Relaxed surfaces of HgV2O6 (C2/m)

Miller indices refer to the conventional cell with roughly a = 9.6 Å, b = 3.6 Å, c = 6.7 Å, beta = 107.2°. A slab's termination, or an adsorbate's site, needn't be the most stable one. Unless it was free, the lattice is the bulk crystal's, which may come from another functional.

A (201) slab (4 Hg, 24 O and 8 V atoms), relaxed in r2SCAN+rVV10:
36
Lattice="3.5954 0 0 -1.7977 9.3063 0 0 0 27.4034" pbc="T T F"
O 0 2.849 7.101
O 0 7.698 8.055
O 0 0.352 8.615
V 0 2.408 8.605
Hg 0 5.823 8.801
O 1.798 1.87 8.866
V 0 9.178 8.935
O 0 3.94 9.505
O 1.798 6.438 10.51
O 0 8.773 10.502
O 0 1.917 11.198
O 1.798 3.906 11.858
Hg 0 0.04 12.137
V 0 3.394 12.065
V 1.798 5.947 12.057
O 0 5.426 12.222
O 1.798 7.418 12.962
O 0 2.929 13.629
O 1.798 0.538 13.774
O 1.798 5.356 14.442
O 0 7.347 15.181
V 1.798 0.074 15.339
Hg 1.798 3.427 15.266
V 1.798 6.827 15.346
O 1.798 8.868 15.545
O 1.798 1.55 16.206
O 0 4.001 16.902
O 1.798 6.336 16.893
O 0 8.833 17.899
O 0 1.598 18.537
V 0 3.596 18.469
Hg 0 6.951 18.602
V 1.798 1.06 18.798
O 1.798 3.116 18.789
O 0 5.076 19.348
O 1.798 0.619 20.303

A (201) slab (6 Hg, 36 O and 12 V atoms), relaxed in r2SCAN+rVV10 with the first 18 atoms held:
54
Lattice="3.5954 0 0 -1.7977 9.3063 0 0 0 33.878" pbc="T T F"
O 1.798 0.554 13.755
O 1.798 5.362 14.45
O 0 7.358 15.143
V 1.798 0.084 15.312
Hg 1.798 3.468 15.32
V 1.798 6.851 15.328
O 1.798 8.883 15.498
O 1.798 1.574 16.19
O 1.798 6.381 16.886
O 0 4.022 16.992
O 0 8.829 17.688
O 0 1.52 18.38
V 0 3.552 18.55
V 1.798 1.012 18.566
Hg 0 6.935 18.558
O 1.798 3.044 18.735
O 0 5.041 19.428
O 1.798 0.542 20.123
O 0 2.847 7.083
O 0 7.702 8.038
O 0 0.355 8.603
V 0 2.411 8.589
Hg 0 5.825 8.78
O 1.798 1.873 8.854
V 0 9.18 8.92
O 0 3.944 9.484
O 1.798 6.429 10.496
O 0 8.77 10.486
O 0 1.921 11.205
O 1.798 3.906 11.866
V 1.798 5.941 12.043
Hg 0 0.034 12.119
V 0 3.392 12.083
O 0 5.425 12.219
O 1.798 7.415 12.946
O 0 2.933 13.644
O 1.798 7.47 20.234
O 0 2.988 20.932
O 1.798 4.977 21.659
Hg 0 1.062 21.759
V 0 4.462 21.835
V 1.798 7.011 21.795
O 0 6.496 22.012
O 1.798 8.482 22.673
O 1.798 1.632 23.392
O 0 3.974 23.382
O 1.798 6.459 24.394
V 1.798 1.222 24.958
O 0 8.53 25.024
Hg 1.798 4.578 25.098
O 0 0.741 25.275
V 1.798 7.992 25.289
O 1.798 2.701 25.84
O 1.798 7.556 26.795
